Relaxed crystal structures

LiBrO4·3H2O (P63mc), relaxed in r2SCAN+D4:
{"group": "P6_3mc", "cell": {"a": 7.739, "c": 5.365}, "sites": [["Li", "2a", 0, 0, 0], ["H", "12d", 0.0651, 0.3291, 0.2463], ["Br", "2b", "1/3", "2/3", 0.7897], ["O", "2b", "1/3", "2/3", 0.0911], ["O", "6c", 0.1206, 0.8794, 0.2499], ["O", "6c", 0.4472, 0.5528, 0.6852]]}

Li2(OH)Cl (P4mm), relaxed in r2SCAN+D4:
{"group": "P4mm", "cell": {"a": 3.88, "c": 3.768}, "sites": [["Cl", "1a", 0, 0, 0], ["Li", "2c", 0.5, 0, 0.4068], ["O", "1b", 0.5, 0.5, 0.5006], ["H", "1b", 0.5, 0.5, 0.7566]]}

LiIr2O3(OH)3 (Cm), relaxed in r2SCAN+D4:
{"group": "Cm", "cell": {"a": 5.351, "b": 9.289, "c": 4.872, "beta": 111.87}, "sites": [["Li", "2a", 0, 0, 0], ["Ir", "4b", -0.0199, 0.3333, -0.0103], ["O", "2a", 0.4182, 0, 0.2129], ["O", "4b", 0.8921, 0.1646, 0.209], ["O", "2a", 0.5729, 0, 0.7729], ["O", "4b", 0.0938, 0.1817, 0.775], ["H", "2a", 0.4909, 0, 0.5486], ["H", "4b", 0.9617, 0.1758, 0.4303]]}

LiPt2O3(OH)3 (Cm), relaxed in r2SCAN+D4:
{"group": "Cm", "cell": {"a": 5.33, "b": 9.271, "c": 4.808, "beta": 112.32}, "sites": [["Li", "2a", 0, 0, 0], ["Pt", "4b", 0.009, 0.3336, 0.0261], ["O", "2a", 0.4084, 0, 0.242], ["O", "4b", 0.9206, 0.1648, 0.2447], ["O", "2a", 0.5833, 0, 0.8043], ["O", "4b", 0.108, 0.177, 0.8026], ["H", "2a", 0.487, 0, 0.4746], ["H", "4b", 0.9944, 0.1775, 0.4766]]}

LiOH·H2O (P2), relaxed in r2SCAN+D4:
{"group": "P2", "cell": {"a": 3.917, "b": 3.108, "c": 3.392, "beta": 104.26}, "sites": [["Li", "1a", 0, 0.1, 0], ["O", "1c", 0.5, -0.0702, 0], ["H", "1c", 0.5, 0.2401, 0], ["O", "1b", 0, 0.4944, 0.5], ["H", "2e", 0.2063, 0.6824, 0.6262]]}

LiOH·2H2O (P1), relaxed in r2SCAN+D4:
{"group": "P1", "cell": {"a": 3.112, "b": 4.434, "c": 5.419, "alpha": 110.94, "beta": 84.69, "gamma": 104.67}, "sites": [["O", "1a", 0, 0, 0], ["H", "1a", -0.0472, -0.0462, 0.1639], ["Li", "1a", 0.5935, 0.2645, -0.0175], ["O", "1a", 0.6737, 0.6276, 0.3295], ["H", "1a", 0.7109, 0.5322, 0.4738], ["H", "1a", 0.4351, 0.7395, 0.3926], ["O", "1a", -0.2267, 0.4035, 0.6834], ["H", "1a", -0.0793, 0.7616, 0.8631], ["H", "1a", 0.0434, 0.3264, 0.6339]]}

LiOH·H2O (Cmc21), relaxed in r2SCAN+D4:
{"group": "Cmc2_1", "cell": {"a": 3.456, "b": 6.168, "c": 8.425}, "sites": [["O", "4a", 0, 0.0687, 0], ["H", "4a", 0, 0.1144, 0.1101], ["Li", "4a", 0, 0.4126, 0.0332], ["O", "4a", 0, 0.3604, 0.2621], ["H", "8b", 0.217, 0.3662, 0.3377]]}

LiBr·H2O (P2), relaxed in r2SCAN+D4:
{"group": "P2", "cell": {"a": 4.161, "b": 4.175, "c": 3.772, "beta": 92.27}, "sites": [["Li", "1a", 0, 0.38, 0], ["Br", "1c", 0.5, 0.0276, 0], ["O", "1b", 0, 0.5737, 0.5], ["H", "2e", 0.1836, 0.7191, 0.5202]]}

LiOH·H2O (Cmc21), relaxed in r2SCAN+D4:
{"group": "Cmc2_1", "cell": {"a": 3.581, "b": 5.51, "c": 9.044}, "sites": [["Li", "4a", 0, 0.2453, 0], ["O", "4a", 0, 0.1948, 0.2243], ["O", "4a", 0, 0.4122, 0.4759], ["H", "4a", 0, 0.0222, 0.242], ["H", "4a", 0, 0.269, 0.3264], ["H", "4a", 0, 0.3631, 0.5786]]}
